Relaxed structures from a DFT study of these cases:
- (cyclopentadienyl)tris(dimethylamido)hafnium adsorbed on a full inhibitor layer of pivalic acid (bound by tBuCOOH → C5H9O2* + ½ H2; 3.4 per nm²) on bare Cu(111)
- the reaction HfCp(NMe2)3 → C11H22HfN3* + H* (by C-H scission; HfCp(NMe2)3 = (cyclopentadienyl)tris(dimethylamido)hafnium) at a full inhibitor layer of pivalic acid (bound by tBuCOOH → C5H9O2* + ½ H2; 3.4 per nm²) on bare Cu(111)
- the reaction [C5H9O2]* + HfCp(NMe2)3 → NMe2* + [C5H9O2]Hf(C5H5)(NMe2)2* (HfCp(NMe2)3 = (cyclopentadienyl)tris(dimethylamido)hafnium) at a full inhibitor layer of pivalic acid (bound by tBuCOOH → C5H9O2* + ½ H2; 3.4 per nm²) on bare Cu(111)
- the reaction HfCp(NMe2)3 → Hf(C5H5)(NMe2)2* + NMe2* (HfCp(NMe2)3 = (cyclopentadienyl)tris(dimethylamido)hafnium) at a full inhibitor layer of pivalic acid (bound by tBuCOOH → C5H9O2* + ½ H2; 3.4 per nm²) on bare Cu(111)
- (cyclopentadienyl)tris(dimethylamido)hafnium adsorbed on a full inhibitor layer of pivalic acid (bound by tBuCOOH → C5H9O2* + ½ H2; 3.4 per nm²), less one molecule per cell, on bare Cu(111)
- the reaction HfCp(NMe2)3 → C11H22HfN3* + H* (by C-H scission; HfCp(NMe2)3 = (cyclopentadienyl)tris(dimethylamido)hafnium) at a full inhibitor layer of pivalic acid (bound by tBuCOOH → C5H9O2* + ½ H2; 3.4 per nm²), less one molecule per cell, on bare Cu(111)
- the reaction [C5H9O2]* + HfCp(NMe2)3 → NMe2* + [C5H9O2]Hf(C5H5)(NMe2)2* (HfCp(NMe2)3 = (cyclopentadienyl)tris(dimethylamido)hafnium) at a full inhibitor layer of pivalic acid (bound by tBuCOOH → C5H9O2* + ½ H2; 3.4 per nm²), less one molecule per cell, on bare Cu(111)

They can include metastable forms and reference structures, such as a clean host or a free molecule. Learned potentials proposed many of the starting structures, and made any amorphous part.

A slab (C20Cu108H36O8), relaxed in r2SCAN+rVV10 with the first 54 atoms held:
172
Lattice="13.0813 0 0 -6.5407 11.3288 0 0 0 25" pbc="T T F"
Cu 2.907 0 6
Cu 7.267 0 6
Cu 11.628 0 6
Cu 0.727 1.259 6
Cu 5.087 1.259 6
Cu 9.448 1.259 6
Cu -1.454 2.518 6
Cu 2.907 2.518 6
Cu 7.267 2.518 6
Cu 0.727 3.776 6
Cu 5.087 3.776 6
Cu 9.448 3.776 6
Cu -1.454 5.035 6
Cu 2.907 5.035 6
Cu 7.267 5.035 6
Cu -3.634 6.294 6
Cu 0.727 6.294 6
Cu 5.087 6.294 6
Cu -1.454 7.553 6
Cu 2.907 7.553 6
Cu 7.267 7.553 6
Cu -3.634 8.811 6
Cu 0.727 8.811 6
Cu 5.087 8.811 6
Cu -5.814 10.07 6
Cu -1.453 10.07 6
Cu 2.907 10.07 6
Cu 1.454 0 8.056
Cu 5.814 0 8.056
Cu 10.174 0 8.056
Cu -0.727 1.259 8.056
Cu 3.634 1.259 8.056
Cu 7.994 1.259 8.056
Cu 1.454 2.518 8.056
Cu 5.814 2.518 8.056
Cu 10.174 2.518 8.056
Cu -0.727 3.776 8.056
Cu 3.634 3.776 8.056
Cu 7.994 3.776 8.056
Cu -2.907 5.035 8.056
Cu 1.454 5.035 8.056
Cu 5.814 5.035 8.056
Cu -0.727 6.294 8.056
Cu 3.634 6.294 8.056
Cu 7.994 6.294 8.056
Cu -2.907 7.553 8.056
Cu 1.454 7.553 8.056
Cu 5.814 7.553 8.056
Cu -5.087 8.811 8.056
Cu -0.727 8.811 8.056
Cu 3.634 8.811 8.056
Cu -2.907 10.07 8.056
Cu 1.454 10.07 8.056
Cu 5.814 10.07 8.056
Cu -0.001 0.002 10.1
Cu 4.348 0.016 10.142
Cu 2.163 1.235 10.13
Cu 6.518 1.246 10.107
Cu 10.909 1.258 10.106
Cu 4.367 2.504 10.129
Cu 8.721 2.502 10.082
Cu 2.148 3.758 10.118
Cu 6.52 3.764 10.106
Cu 10.91 3.753 10.095
Cu 0.009 5.021 10.146
Cu 4.357 5.005 10.102
Cu 8.719 5.021 10.08
Cu -2.182 6.299 10.115
Cu 2.151 6.285 10.109
Cu 6.531 6.272 10.088
Cu -0.022 7.527 10.126
Cu 4.347 7.53 10.077
Cu 8.708 7.541 10.088
Cu -2.185 8.787 10.116
Cu 2.178 8.791 10.076
Cu 6.528 8.791 10.076
Cu -4.356 10.07 10.095
Cu -0.011 10.06 10.072
Cu 4.358 10.054 10.082
Cu 2.178 11.313 10.077
Cu 0 2.496 10.174
Cu 9.413 1.218 12.108
Cu 2.898 2.509 12.092
Cu 7.306 2.506 12.085
Cu 9.412 3.776 12.11
Cu -1.505 5.036 12.086
Cu 2.908 5.036 12.091
Cu 7.271 5.038 12.12
Cu 5.081 6.31 12.112
Cu 9.406 6.274 12.129
Cu 7.243 7.525 12.135
Cu 2.929 7.553 12.115
Cu -3.674 8.772 12.106
Cu 0.76 8.839 12.062
Cu 5.067 8.782 12.132
Cu -1.422 10.042 12.085
Cu 7.213 9.99 12.061
Cu 2.91 10.051 12.13
Cu 0.746 11.301 12.111
Cu 5.044 11.275 12.102
Cu 0.724 1.194 12.222
Cu 5.12 1.25 12.241
Cu 11.562 2.476 12.174
Cu 0.724 3.755 12.238
Cu 5.078 3.802 12.188
Cu 0.725 6.294 12.208
Cu -1.501 7.536 12.246
Cu -3.599 11.295 12.176
O 0.654 0.499 14.099
O 11.503 2.665 14.109
O 5.277 3.745 14.135
O 0.885 6.904 14.09
O -3.853 10.894 14.087
O 5.365 1.505 14.189
O 0.377 3.763 14.175
O -1.134 7.869 14.178
C 0.023 7.647 14.646
C -5.001 11.066 14.592
C 5.471 2.645 14.728
C -0.678 3.321 14.71
H 0.928 10.201 14.819
H 8.185 8.332 15.061
H 5.902 9.431 15.127
H -0.761 10.136 15.352
H 8.008 2.993 15.507
H -1.666 5.66 15.478
H 2.55 8.377 15.515
H 10.141 4.439 15.603
C 0.264 9.886 15.634
H 7.558 1.294 15.711
H -3.505 9.123 15.802
C 0.418 8.387 15.927
C -4.58 8.972 15.891
C -5.334 10.303 15.875
H 5.677 10.988 15.928
C 6.24 10.055 15.961
C 7.437 2.295 16.127
C -2.026 4.815 16.068
C 5.952 2.698 16.177
C -0.971 3.696 16.161
H 6.421 4.821 16.192
H 0.716 5.049 16.315
C 1.863 8.082 16.311
H 10.626 2.129 16.406
H 2.01 7.019 16.503
H 0.536 10.454 16.526
H 5.186 0.706 16.581
H 4.782 4.444 16.724
C 5.819 4.105 16.752
H -1.575 8.157 16.77
H -4.79 8.444 16.825
C 11.515 2.505 16.912
H 1.054 3.42 16.892
C 0.291 4.201 16.852
H 6.009 9.532 16.892
H 1.211 0.835 17.013
H -0.846 1.689 16.99
C 5.154 1.702 17.02
C -4.862 11.178 17.044
H -3.779 11.309 17.015
H 4.11 2.014 17.094
H 7.858 2.313 17.136
H -2.269 5.177 17.07
C -0.536 8 17.062
H 2.124 8.638 17.215
H -0.408 6.956 17.346
H 6.153 4.102 17.792
H 11.242 2.812 17.925
H 0.057 4.505 17.875
H -0.321 8.62 17.937
H 5.567 1.658 18.031
H -5.129 10.701 17.991

A slab (C31Cu108H59HfN3O8), relaxed in r2SCAN+rVV10 with the first 54 atoms held:
210
Lattice="13.0813 0 0 -6.5407 11.3288 0 0 0 27.5" pbc="T T F"
Cu 2.907 0 6
Cu 7.267 0 6
Cu 11.628 0 6
Cu 0.727 1.259 6
Cu 5.087 1.259 6
Cu 9.448 1.259 6
Cu -1.454 2.518 6
Cu 2.907 2.518 6
Cu 7.267 2.518 6
Cu 0.727 3.776 6
Cu 5.087 3.776 6
Cu 9.448 3.776 6
Cu -1.454 5.035 6
Cu 2.907 5.035 6
Cu 7.267 5.035 6
Cu -3.634 6.294 6
Cu 0.727 6.294 6
Cu 5.087 6.294 6
Cu -1.454 7.553 6
Cu 2.907 7.553 6
Cu 7.267 7.553 6
Cu -3.634 8.811 6
Cu 0.727 8.811 6
Cu 5.087 8.811 6
Cu -5.814 10.07 6
Cu -1.453 10.07 6
Cu 2.907 10.07 6
Cu 1.454 0 8.055
Cu 5.814 0 8.055
Cu 10.174 0 8.055
Cu -0.727 1.259 8.055
Cu 3.634 1.259 8.055
Cu 7.994 1.259 8.055
Cu 1.454 2.518 8.055
Cu 5.814 2.518 8.055
Cu 10.174 2.518 8.055
Cu -0.727 3.776 8.055
Cu 3.634 3.776 8.055
Cu 7.994 3.776 8.055
Cu -2.907 5.035 8.055
Cu 1.454 5.035 8.055
Cu 5.814 5.035 8.055
Cu -0.727 6.294 8.055
Cu 3.634 6.294 8.055
Cu 7.994 6.294 8.055
Cu -2.907 7.553 8.055
Cu 1.454 7.553 8.055
Cu 5.814 7.553 8.055
Cu -5.087 8.811 8.055
Cu -0.727 8.811 8.055
Cu 3.634 8.811 8.055
Cu -2.907 10.07 8.055
Cu 1.454 10.07 8.055
Cu 5.814 10.07 8.055
Cu 13.071 0.013 10.12
Cu 2.174 1.261 10.1
Cu 6.543 1.252 10.095
Cu 10.917 1.256 10.141
Cu 4.35 2.519 10.124
Cu 8.69 2.501 10.105
Cu 2.16 3.742 10.136
Cu 6.523 3.744 10.125
Cu 10.9 3.739 10.09
Cu 0.004 5.001 10.093
Cu 4.372 5.014 10.114
Cu 8.716 5.018 10.07
Cu -2.186 6.285 10.056
Cu 2.174 6.275 10.068
Cu 6.527 6.271 10.057
Cu 8.691 7.539 10.082
Cu -0.001 7.552 10.103
Cu 4.35 7.563 10.094
Cu -2.177 8.815 10.097
Cu 2.148 8.818 10.142
Cu 6.502 8.795 10.096
Cu -0.023 10.039 10.139
Cu 4.363 10.044 10.134
Cu -4.369 10.059 10.059
Cu -2.169 11.307 10.106
Cu 2.192 11.303 10.097
Cu -0.005 2.507 10.187
Cu -1.502 5.058 12.041
Cu -5.783 10.03 12.041
Cu 5.1 1.218 12.086
Cu 9.422 1.258 12.091
Cu 9.42 3.776 12.086
Cu 7.301 5.031 12.066
Cu 2.909 5.06 12.082
Cu 0.711 6.286 12.088
Cu 5.087 6.3 12.111
Cu 9.431 6.28 12.093
Cu -1.498 7.512 12.082
Cu 2.868 7.51 12.075
Cu 7.263 7.51 12.135
Cu -3.661 8.765 12.073
Cu -3.638 11.28 12.058
Cu 0.731 11.289 12.081
Cu 0.764 1.236 12.191
Cu 2.949 2.512 12.166
Cu 7.262 2.458 12.22
Cu 0.734 3.817 12.221
Cu 5.099 3.803 12.205
Cu -1.512 10.046 12.249
Cu 2.886 10.059 12.182
Cu 5.079 11.324 12.166
Cu 11.595 2.535 12.255
Cu 0.667 8.767 12.265
Cu 5.084 8.774 12.371
H 5.872 7.392 13.114
C 4.45 9.955 13.841
O 1.131 1.197 14.143
O 3.035 2.361 14.12
O 5.472 4.095 14.138
O 7.013 2.466 14.194
O -1.517 3.163 14.178
O 0.468 4.201 14.175
H 12.712 0.037 14.32
O 0.325 8.734 14.264
H -5.551 9.709 14.276
O -1.557 9.944 14.251
H 2.401 9.181 14.409
C 5.128 11.106 14.421
H 7.761 7.959 14.468
C 3.152 9.957 14.482
H -2.562 5.622 14.611
H 3.871 7.141 14.559
C 2.106 1.761 14.718
C 6.397 3.45 14.706
C -0.652 3.929 14.696
H -1.101 6.597 14.847
C -0.593 9.382 14.845
H 8.834 4.256 14.945
H 7.772 5.675 14.88
C 7.766 8.926 15.009
C 10.811 0.43 15.343
C -1.812 5.93 15.343
H 2.273 7.045 15.311
H -4.278 9.095 15.323
C 3.067 11.05 15.387
C 8.129 4.862 15.52
C 3.348 6.893 15.491
H 3.511 5.819 15.654
H 6.9 0.212 15.847
H -3.07 11.257 15.841
H 11.061 1.301 15.926
C -1.072 4.718 15.95
C 6.958 4.004 16.017
H 2.232 11.278 16.027
H 0.824 5.753 16.108
H -2.325 6.489 16.127
N 6.835 8.944 16.1
C 2.183 1.64 16.236
H 5.666 5.746 16.169
H 10.273 3.45 16.296
Hf 4.857 9.448 16.291
H 5.261 0.302 16.429
H 8.159 2.234 16.397
H 4.152 2.512 16.368
H 8.659 5.298 16.368
C -0.496 9.589 16.365
H -4.679 10.842 16.442
C 2.683 0.224 16.532
H 0.313 2.692 16.487
H 2.853 3.689 16.504
H 1.649 9.195 16.542
H -2.661 9.31 16.543
H 0.166 0.942 16.597
N 3.849 7.693 16.596
C -0.338 11.106 16.563
C 0.798 1.793 16.848
C 3.157 2.677 16.78
C 5.969 4.885 16.764
C 0.114 5.241 16.754
H 0.627 7.792 16.752
C 7.477 2.898 16.929
C -2.006 3.92 16.858
H 7.632 7.139 16.875
C 0.7 8.857 16.949
H 5.078 4.328 17.045
C -1.75 9.091 17.093
C 7.329 8.136 17.208
H 6.652 2.305 17.326
H 0.645 4.449 17.281
H -1.695 8.016 17.259
H -1.465 3.143 17.401
H -0.252 5.944 17.507
H 3.072 0.174 17.552
H -2.448 4.589 17.601
H 0.028 11.301 17.575
H 6.437 5.253 17.681
H -4.88 8.611 17.683
H 8.01 3.343 17.773
H 0.876 1.854 17.936
H 3.209 2.607 17.87
C 3.474 7.125 17.877
H 3.912 6.126 18.015
H 2.385 7.012 17.973
H 6.562 8.007 17.978
H 0.716 9.001 18.034
H -1.816 9.573 18.072
H 2.752 10.348 18.152
N 4.859 10.262 18.158
H 6.922 10.433 18.516
H 3.82 7.762 18.694
C 3.603 10.677 18.752
H 10.082 0.444 18.854
C 5.97 10.646 19.001
H 12.484 0.394 19.227
H 3.474 10.246 19.756
H 5.943 10.114 19.964

A slab (C31Cu108H59HfN3O8), relaxed in r2SCAN+rVV10 with the first 54 atoms held:
210
Lattice="13.0813 0 0 -6.5407 11.3288 0 0 0 27.5" pbc="T T F"
Cu 2.907 0 6
Cu 7.267 0 6
Cu 11.628 0 6
Cu 0.727 1.259 6
Cu 5.087 1.259 6
Cu 9.448 1.259 6
Cu -1.454 2.518 6
Cu 2.907 2.518 6
Cu 7.267 2.518 6
Cu 0.727 3.776 6
Cu 5.087 3.776 6
Cu 9.448 3.776 6
Cu -1.454 5.035 6
Cu 2.907 5.035 6
Cu 7.267 5.035 6
Cu -3.634 6.294 6
Cu 0.727 6.294 6
Cu 5.087 6.294 6
Cu -1.454 7.553 6
Cu 2.907 7.553 6
Cu 7.267 7.553 6
Cu -3.634 8.811 6
Cu 0.727 8.811 6
Cu 5.087 8.811 6
Cu -5.814 10.07 6
Cu -1.453 10.07 6
Cu 2.907 10.07 6
Cu 1.454 0 8.055
Cu 5.814 0 8.055
Cu 10.174 0 8.055
Cu -0.727 1.259 8.055
Cu 3.634 1.259 8.055
Cu 7.994 1.259 8.055
Cu 1.454 2.518 8.055
Cu 5.814 2.518 8.055
Cu 10.174 2.518 8.055
Cu -0.727 3.776 8.055
Cu 3.634 3.776 8.055
Cu 7.994 3.776 8.055
Cu -2.907 5.035 8.055
Cu 1.454 5.035 8.055
Cu 5.814 5.035 8.055
Cu -0.727 6.294 8.055
Cu 3.634 6.294 8.055
Cu 7.994 6.294 8.055
Cu -2.907 7.553 8.055
Cu 1.454 7.553 8.055
Cu 5.814 7.553 8.055
Cu -5.087 8.811 8.055
Cu -0.727 8.811 8.055
Cu 3.634 8.811 8.055
Cu -2.907 10.07 8.055
Cu 1.454 10.07 8.055
Cu 5.814 10.07 8.055
Cu 6.531 6.281 10.048
Cu 13.067 0 10.115
Cu 2.171 1.229 10.105
Cu 6.547 1.237 10.117
Cu 10.906 1.244 10.133
Cu 4.361 2.524 10.092
Cu 8.686 2.501 10.098
Cu 10.895 3.734 10.089
Cu 2.137 3.756 10.103
Cu -0.013 5.001 10.081
Cu 4.377 5.009 10.117
Cu 8.703 5.025 10.08
Cu -2.195 6.278 10.059
Cu 2.177 6.268 10.06
Cu -0.008 7.534 10.077
Cu 8.701 7.547 10.081
Cu 4.379 7.556 10.105
Cu -2.176 8.814 10.088
Cu 2.166 8.8 10.101
Cu 6.519 8.789 10.11
Cu -0.005 10.047 10.1
Cu 4.357 10.05 10.1
Cu -4.352 10.08 10.104
Cu -2.196 11.322 10.113
Cu 2.162 11.293 10.123
Cu -0.014 2.5 10.165
Cu 6.527 3.755 10.153
Cu -1.493 5.056 12.049
Cu 2.921 7.469 12.049
Cu 9.403 1.247 12.082
Cu 5.059 1.278 12.069
Cu 2.899 2.539 12.058
Cu 9.407 3.787 12.076
Cu 2.908 5.028 12.089
Cu 7.277 5.068 12.119
Cu -3.624 6.284 12.107
Cu 0.729 6.258 12.066
Cu 5.111 6.29 12.132
Cu -1.493 7.521 12.079
Cu 7.287 7.525 12.149
Cu 0.72 8.705 12.124
Cu -3.634 8.776 12.106
Cu -5.778 10.017 12.066
Cu -1.482 10.039 12.121
Cu 2.884 10.038 12.136
Cu 0.738 1.221 12.155
Cu 7.26 2.484 12.217
Cu 11.56 2.514 12.223
Cu 0.718 3.791 12.212
Cu -3.614 11.307 12.243
Cu 0.7 11.272 12.173
Cu 5.069 11.312 12.158
Cu 5.05 3.762 12.258
Cu 5.111 8.787 12.271
H 6.546 6.319 13.094
C 4.485 9.828 13.82
O -0.339 10.699 13.936
O 1.022 1.382 14.085
O 0.158 4.352 14.068
O 0.359 8.584 14.1
O 3.059 0.47 14.215
O 7.118 2.495 14.193
O -1.595 2.966 14.186
O 5.321 3.835 14.239
H 2.47 8.889 14.224
C 3.128 9.739 14.33
H 12.571 0.057 14.41
H 7.335 9.69 14.495
C 5.015 11.02 14.461
H 3.72 6.96 14.564
C -0.108 9.637 14.607
C 2.077 1.079 14.72
C -0.846 3.858 14.669
C 6.348 3.321 14.766
H -2.773 5.606 14.824
H -1.234 6.45 14.996
H 8.157 8.222 15.033
H 8.627 4.407 15.062
H 7.446 5.718 15.191
H 2.088 6.838 15.249
C 2.869 10.826 15.21
C 10.566 0.28 15.288
H 1.797 3.621 15.37
H -2.23 8.403 15.359
C 7.677 9.152 15.385
H 3.495 3.162 15.502
C -1.952 5.812 15.515
C 3.16 6.72 15.478
H -2.554 10.134 15.469
C 7.892 4.872 15.72
H 3.339 5.656 15.672
H 1.943 11.019 15.725
H 10.695 1.173 15.876
H -4.621 9.757 15.857
C 2.518 3.083 15.981
C -1.26 4.522 15.991
C -2.048 9.3 15.951
H 6.009 0.429 16.095
C 6.815 3.855 16.126
C -0.542 9.594 16.064
C 2.13 1.607 16.152
H -0.017 1.932 16.223
H 10.039 3.294 16.189
H 0.689 5.439 16.312
H 5.324 5.416 16.34
N 6.589 8.89 16.287
Hf 4.602 9.317 16.31
H 8.115 2.132 16.421
H -2.354 6.355 16.374
H -0.06 7.509 16.412
H 4.158 1.013 16.525
H 8.406 5.244 16.607
N 3.591 7.553 16.591
C 0.759 1.43 16.798
C 10.861 3.657 16.797
C 0.176 8.486 16.819
H 1.26 8.612 16.766
C -0.322 10.928 16.766
H 0.497 0.369 16.855
C 5.722 4.573 16.902
C -0.077 4.909 16.874
H -2.468 9.146 16.949
C 3.188 0.939 17.006
C 7.424 2.753 16.991
H 2.577 3.565 16.961
H 7.47 7.14 17.09
H 0.702 11.028 17.126
H 11.378 2.799 17.232
H 4.903 3.897 17.152
H -3.572 11.215 17.19
H 0.375 4.034 17.334
H 6.642 2.114 17.402
C 7.04 8.093 17.416
H 10.45 4.243 17.623
H -0.971 10.999 17.641
H -0.434 5.561 17.676
H 0.769 1.828 17.816
H 7.962 3.202 17.829
H 6.14 4.956 17.838
H 2.103 6.84 17.927
C 3.193 6.977 17.862
H -0.124 8.506 17.871
H 3.242 1.447 17.973
H 3.648 5.987 18.013
H 7.811 8.625 17.996
H 2.361 10.005 18.039
H 6.212 7.87 18.098
N 4.457 10.143 18.167
H 9.49 0.24 18.638
C 3.133 10.481 18.648
H 3.502 7.621 18.687
H 6.47 10.415 18.692
C 5.473 10.659 19.056
H 11.95 0.426 19.153
H 2.983 10.131 19.68
H 5.364 10.241 20.069

A slab (C20Cu108H36O8), relaxed in r2SCAN+rVV10 with the first 54 atoms held:
172
Lattice="13.0813 0 0 -6.5407 11.3288 0 0 0 25" pbc="T T F"
Cu 2.907 0 6
Cu 7.267 0 6
Cu 11.628 0 6
Cu 0.727 1.259 6
Cu 5.087 1.259 6
Cu 9.448 1.259 6
Cu -1.454 2.518 6
Cu 2.907 2.518 6
Cu 7.267 2.518 6
Cu 0.727 3.776 6
Cu 5.087 3.776 6
Cu 9.448 3.776 6
Cu -1.454 5.035 6
Cu 2.907 5.035 6
Cu 7.267 5.035 6
Cu -3.634 6.294 6
Cu 0.727 6.294 6
Cu 5.087 6.294 6
Cu -1.454 7.553 6
Cu 2.907 7.553 6
Cu 7.267 7.553 6
Cu -3.634 8.811 6
Cu 0.727 8.811 6
Cu 5.087 8.811 6
Cu -5.814 10.07 6
Cu -1.453 10.07 6
Cu 2.907 10.07 6
Cu 1.454 0 8.056
Cu 5.814 0 8.056
Cu 10.174 0 8.056
Cu -0.727 1.259 8.056
Cu 3.634 1.259 8.056
Cu 7.994 1.259 8.056
Cu 1.454 2.518 8.056
Cu 5.814 2.518 8.056
Cu 10.174 2.518 8.056
Cu -0.727 3.776 8.056
Cu 3.634 3.776 8.056
Cu 7.994 3.776 8.056
Cu -2.907 5.035 8.056
Cu 1.454 5.035 8.056
Cu 5.814 5.035 8.056
Cu -0.727 6.294 8.056
Cu 3.634 6.294 8.056
Cu 7.994 6.294 8.056
Cu -2.907 7.553 8.056
Cu 1.454 7.553 8.056
Cu 5.814 7.553 8.056
Cu -5.087 8.811 8.056
Cu -0.727 8.811 8.056
Cu 3.634 8.811 8.056
Cu -2.907 10.07 8.056
Cu 1.454 10.07 8.056
Cu 5.814 10.07 8.056
Cu -0.002 0.001 10.111
Cu 2.164 1.227 10.116
Cu 6.55 1.256 10.131
Cu 10.907 1.265 10.124
Cu 4.356 2.517 10.09
Cu 8.692 2.504 10.128
Cu 6.529 3.749 10.135
Cu 10.901 3.739 10.095
Cu 2.147 3.759 10.109
Cu -0.007 4.997 10.091
Cu 4.367 5.008 10.1
Cu 8.719 5.02 10.079
Cu -2.19 6.283 10.069
Cu 2.175 6.28 10.078
Cu 6.531 6.281 10.081
Cu -0.007 7.543 10.09
Cu 4.356 7.542 10.078
Cu 8.712 7.547 10.08
Cu -2.176 8.824 10.119
Cu 2.159 8.797 10.104
Cu 6.534 8.802 10.082
Cu -4.361 10.069 10.106
Cu -0.002 10.051 10.118
Cu 4.356 10.057 10.078
Cu -2.188 11.311 10.125
Cu 2.163 11.308 10.103
Cu -0.001 2.493 10.184
Cu 9.429 1.213 12.115
Cu 5.071 1.28 12.078
Cu 2.894 2.505 12.07
Cu 9.425 3.787 12.099
Cu 2.902 5.047 12.091
Cu -1.495 5.054 12.059
Cu 7.282 5.072 12.083
Cu 0.725 6.251 12.078
Cu 5.094 6.305 12.112
Cu 9.431 6.29 12.124
Cu -1.484 7.514 12.103
Cu 2.939 7.515 12.107
Cu 7.26 7.543 12.131
Cu -3.644 8.765 12.119
Cu 5.077 8.787 12.131
Cu 2.919 10.04 12.112
Cu 7.237 10.002 12.101
Cu 5.055 11.281 12.116
Cu 0.709 1.194 12.213
Cu 11.573 2.496 12.235
Cu 0.745 3.77 12.218
Cu 5.043 3.774 12.186
Cu 0.753 8.704 12.157
Cu -1.432 10.023 12.194
Cu -3.619 11.282 12.178
Cu 0.737 11.321 12.153
Cu 7.272 2.524 12.29
O -0.438 10.652 13.931
O -1.554 3.105 14.126
O 5.17 3.953 14.135
O 0.651 8.713 14.14
O -3.695 11.292 14.13
O 0.841 0.969 14.162
O 7.212 3.036 14.238
O 0.467 4.074 14.15
C 0.254 9.811 14.606
C 1.849 0.463 14.728
C 6.267 3.729 14.722
C -0.655 3.81 14.672
H -2.394 5.792 14.881
H 7.137 6.253 15
H -0.761 6.472 15.043
H 2.476 11.194 15.223
H 8.455 5.122 15.351
C -1.536 5.893 15.553
H 2.725 9.469 15.562
C 7.53 5.551 15.742
H 6.798 0.955 15.811
H 4.816 5.806 15.867
C 2.233 10.378 15.913
C -1.004 4.512 15.988
C 0.709 10.176 16.012
H 3.839 1.548 16.139
H 2.441 2.632 16.12
H 10.107 3.616 16.109
C 6.504 4.447 16.056
C 1.923 0.516 16.251
H 1.024 5.22 16.312
H -3.035 10.358 16.343
H 0.083 1.644 16.437
H -1.86 6.454 16.435
C 6.588 0.13 16.492
H 5.506 0.014 16.564
C 2.843 1.713 16.555
C 5.213 5.077 16.573
H 0.86 8.089 16.61
H -4.655 9.695 16.566
H 6.413 11.236 16.628
H 7.948 2.959 16.714
C -2.098 3.759 16.74
H 4.445 4.32 16.74
H 7.76 6.109 16.653
C 0.538 0.745 16.848
C -4.01 10.549 16.79
C 0.232 4.711 16.863
H 2.629 10.639 16.897
H -0.68 8.851 17.037
C 0.398 9.012 16.958
H 11.327 2.774 17.063
C 7.078 3.491 17.099
H 0.622 3.757 17.224
H 6.331 2.757 17.406
H 6.975 0.388 17.48
H 5.413 5.581 17.521
H 2.931 1.849 17.636
H -2.392 4.326 17.627
H -0.034 5.316 17.733
H 0.615 0.85 17.934
H -3.896 10.616 17.875
H 7.379 4.058 17.984
H 0.779 9.245 17.954
